Computed properties of Li2Mg3As2Te (P4/mmm)

This crystal was derived from Li2Mg3As2Se (P4/mmm; itself a randomly generated crystal) by replacing Se by Te.

Structure relaxed by PBE in the program VASP. Relaxed separately: the machine-learned potential PET-OMAD-S.

Computing times, on virtual CPUs of a shared server
Method | k-points | One run
PBE (VASP) | 9×9×4 | 1.7 min on 1 CPU
r2SCAN+D3(BJ) (VASP) | 9×9×4 | 89 s on 2 CPUs
PET-OMAD-S | n/a | under 1 s on 1 CPU
One run is the wall time to compute the 8-atom cell from scratch, at fixed geometry with those k-points, plus any analysis of its bands, orbitals and charges, which differs between methods.

A machine-learned potential finds that this structure, once disturbed, distorts and gains at least 24 meV per atom. The density of states is a broadened average over interpolated bands, and can be 20% or more from the value at the Fermi level itself.

The crystal is tetragonal (P4/mmm). Its primitive cell in POSCAR format:
Li2Mg3As2Te
1.0
4.0092 0 0
0 4.0092 0
0 0 10.2622
Li Mg As Te
2 3 2 1
Direct
0.5 0 0
0 0.5 0
0 0 0.5
0.5 0.5 0.2271
0.5 0.5 0.7729
0 0 0.1881
0 0 0.8119
0.5 0.5 0.5

Property | PBE | PET-OMAD-S
Formation energy (eV/atom) | −0.561 | −0.556
Volume per atom (Å³) | 20.62 | 20.04
Bulk modulus (GPa) | n/a | 48
Density of states at E_F (states/eV per atom) | 0.26 | n/a

It has no band gap in PBE, and the states at the Fermi level are mainly As p.

At 0 K, PET-OMAD-S finds it unstable, with imaginary vibration at the zone centre (down to 99i cm⁻¹).